Relaxed crystal structures

MnTiIrO6 (P-31m), relaxed in r2SCAN+U:
{"group": "P-31m", "cell": {"a": 4.926, "c": 8.516}, "sites": [["Mn", "2c", "1/3", "2/3", 0], ["Ti", "2d", "1/3", "2/3", 0.5], ["Ir", "2e", 0, 0, 0.2412], ["O", "6k", 0.3333, 0, 0.3767], ["O", "6k", 0.3428, 0, 0.8805]]}

MnTiIrO6 (Cmm2), relaxed in r2SCAN+U:
{"group": "Cmm2", "cell": {"a": 6.363, "b": 6.362, "c": 36.086}, "sites": [["Mn", "2a", 0, 0, 0], ["Mn", "2b", 0, 0.5, 0.0403], ["Mn", "2a", 0, 0, 0.0792], ["Mn", "2b", 0, 0.5, 0.1188], ["Mn", "2a", 0, 0, 0.1579], ["Mn", "2b", 0, 0.5, 0.1974], ["Mn", "2a", 0, 0, 0.2365], ["Mn", "2b", 0, 0.5, 0.276], ["Ti", "2a", 0, 0, 0.3163], ["Ti", "2b", 0, 0.5, 0.3576], ["Ti", "2a", 0, 0, 0.3999], ["Ti", "2b", 0, 0.5, 0.4411], ["Ti", "2a", 0, 0, 0.4834], ["Ti", "2b", 0, 0.5, 0.5245], ["Ti", "2a", 0, 0, 0.5671], ["Ti", "2b", 0, 0.5, 0.6077], ["Ir", "2a", 0, 0, 0.6527], ["Ir", "2b", 0, 0.5, 0.6952], ["Ir", "2a", 0, 0, 0.7396], ["Ir", "2b", 0, 0.5, 0.783], ["Ir", "2a", 0, 0, 0.8269], ["Ir", "2b", 0, 0.5, 0.8705], ["Ir", "2a", 0, 0, 0.9145], ["Ir", "2b", 0, 0.5, 0.9577], ["O", "4d", 0.3039, 0, -0.0001], ["O", "4e", 0, 0.1926, 0.0395], ["O", "4d", 0.3051, 0, 0.0797], ["O", "4e", 0, 0.1956, 0.119], ["O", "4d", 0.3052, 0, 0.1584], ["O", "4e", 0, 0.195, 0.1976], ["O", "4d", 0.3052, 0, 0.2369], ["O", "4e", 0, 0.1983, 0.2764], ["O", "4d", 0.3074, 0, 0.3166], ["O", "4e", 0, 0.1952, 0.3589], ["O", "4d", 0.3043, 0, 0.4004], ["O", "4e", 0, 0.1958, 0.4423], ["O", "4d", 0.3043, 0, 0.4839], ["O", "4e", 0, 0.1957, 0.5258], ["O", "4d", 0.3044, 0, 0.5674], ["O", "4e", 0, 0.1966, 0.6094], ["O", "4d", 0.3059, 0, 0.6518], ["O", "4e", 0, 0.1926, 0.6959], ["O", "4d", 0.3083, 0, 0.7393], ["O", "4e", 0, 0.1918, 0.7832], ["O", "4d", 0.3084, 0, 0.8268], ["O", "4e", 0, 0.192, 0.8705], ["O", "4d", 0.3074, 0, 0.9141], ["O", "4e", 0, 0.1943, 0.9578]]}

MnTiIrO6 (Pmn21), relaxed in r2SCAN+U:
{"group": "Pmn2_1", "cell": {"a": 3.073, "b": 4.503, "c": 13.454}, "sites": [["Mn", "2a", 0, 0.2464, 0], ["Ti", "2a", 0, 0.253, 0.3403], ["Ir", "2a", 0, 0.2562, 0.6637], ["O", "2a", 0, 0.5461, 0.0997], ["O", "2a", 0, 0.9468, 0.9006], ["O", "2a", 0, 0.5585, 0.4359], ["O", "2a", 0, 0.9335, 0.2321], ["O", "2a", 0, 0.5649, 0.7675], ["O", "2a", 0, 0.9472, 0.5684]]}

MnIrO4 (Cmmm), relaxed in r2SCAN+U:
{"group": "Cmmm", "cell": {"a": 6.27, "b": 6.291, "c": 3.113}, "sites": [["Mn", "2a", 0, 0, 0], ["Ir", "2c", 0.5, 0, 0.5], ["O", "4g", 0.3034, 0, 0], ["O", "4j", 0, 0.1954, 0.5]]}

MnIrO4 (I41md), relaxed in r2SCAN+U:
{"group": "I4_1md", "cell": {"a": 6.347, "c": 6.043}, "sites": [["Mn", "4a", 0, 0, 0], ["Ir", "4a", 0, 0, 0.5029], ["O", "8b", 0, 0.3057, 0.0103], ["O", "8b", 0, 0.3051, 0.4969]]}

MnTiIrO6 (Pna21), relaxed in r2SCAN+U:
{"group": "Pna2_1", "cell": {"a": 5.006, "b": 5.472, "c": 13.243}, "sites": [["Mn", "4a", 0.2402, 0.8897, 0], ["Ti", "4a", 0.2505, 0.9019, 0.3376], ["Ir", "4a", 0.2567, 0.8998, 0.6628], ["O", "4a", 0.4044, 0.1342, 0.0853], ["O", "4a", 0.0764, 0.1284, 0.9128], ["O", "4a", 0.4306, 0.1337, 0.4261], ["O", "4a", 0.0818, 0.1348, 0.2438], ["O", "4a", 0.4201, 0.136, 0.758], ["O", "4a", 0.0813, 0.1469, 0.5786]]}

MnTiIrO6 (P312), relaxed in r2SCAN+U:
{"group": "P312", "cell": {"a": 4.965, "c": 4.427}, "sites": [["Mn", "1a", 0, 0, 0], ["Ti", "1d", "1/3", "2/3", 0.5], ["Ir", "1f", "2/3", "1/3", 0.5], ["O", "6l", 0.3412, -0.0004, 0.2582]]}

MnTiIrO6 (Pc), relaxed in r2SCAN+U:
{"group": "Pc", "cell": {"a": 30.056, "b": 4.51, "c": 5.411, "beta": 93.04}, "sites": [["Mn", "2a", 0, 0.2492, 0], ["Mn", "2a", 0.0788, 0.2519, 0.3263], ["Mn", "2a", 0.1579, 0.2477, 0.6539], ["Mn", "2a", 0.2368, 0.2499, 0.9774], ["Ti", "2a", 0.3176, 0.2516, 0.3022], ["Ti", "2a", 0.402, 0.2492, 0.6148], ["Ti", "2a", 0.4862, 0.2477, 0.9333], ["Ti", "2a", 0.5699, 0.2551, 0.2507], ["Ir", "2a", 0.6573, 0.2489, 0.5838], ["Ir", "2a", 0.7435, 0.2496, 0.9425], ["Ir", "2a", 0.8299, 0.2507, 0.3016], ["Ir", "2a", 0.9164, 0.2496, 0.6612], ["O", "2a", 0.0223, 0.5578, 0.7947], ["O", "2a", 0.9743, 0.9514, 0.2129], ["O", "2a", 0.1024, 0.5593, 0.1216], ["O", "2a", 0.0546, 0.9423, 0.5334], ["O", "2a", 0.182, 0.5592, 0.4464], ["O", "2a", 0.1344, 0.9414, 0.8586], ["O", "2a", 0.2617, 0.5483, 0.767], ["O", "2a", 0.2141, 0.945, 0.1853], ["O", "2a", 0.3457, 0.553, 0.0897], ["O", "2a", 0.294, 0.9401, 0.5032], ["O", "2a", 0.4299, 0.5513, 0.4069], ["O", "2a", 0.3777, 0.9478, 0.8238], ["O", "2a", 0.5138, 0.5501, 0.7243], ["O", "2a", 0.4618, 0.949, 0.1421], ["O", "2a", 0.598, 0.5509, 0.0445], ["O", "2a", 0.5461, 0.9475, 0.4614], ["O", "2a", 0.6838, 0.5588, 0.3861], ["O", "2a", 0.6307, 0.9448, 0.7816], ["O", "2a", 0.7702, 0.5603, 0.7463], ["O", "2a", 0.717, 0.9404, 0.1384], ["O", "2a", 0.8564, 0.5602, 0.1061], ["O", "2a", 0.8032, 0.9396, 0.4977], ["O", "2a", 0.942, 0.562, 0.4675], ["O", "2a", 0.8896, 0.94, 0.857]]}

MnTiIrO6 (P21/c), relaxed in r2SCAN+U:
{"group": "P2_1/c", "cell": {"a": 29.971, "b": 4.485, "c": 5.443, "beta": 95.18}, "sites": [["Mn", "4e", 0.0395, 0.0016, 0.171], ["Mn", "4e", 0.2942, 0.5015, 0.7506], ["Ti", "4e", 0.3752, 0.0017, 0.6092], ["Ti", "4e", 0.4584, 0.5007, 0.8091], ["Ir", "4e", 0.1236, 0.001, 0.525], ["Ir", "4e", 0.2107, 0.5023, 0.3989], ["O", "4e", 0.0157, 0.6987, 0.3766], ["O", "4e", 0.0657, 0.2063, 0.4604], ["O", "4e", 0.0971, 0.6945, 0.7183], ["O", "4e", 0.151, 0.1964, 0.8306], ["O", "4e", 0.1833, 0.6958, 0.093], ["O", "4e", 0.2375, 0.1956, 0.2041], ["O", "4e", 0.268, 0.7171, 0.4692], ["O", "4e", 0.3193, 0.2169, 0.5316], ["O", "4e", 0.3479, 0.714, 0.7994], ["O", "4e", 0.4038, 0.2334, 0.338], ["O", "4e", 0.4301, 0.7304, 0.0813], ["O", "4e", 0.4867, 0.2283, 0.6116]]}
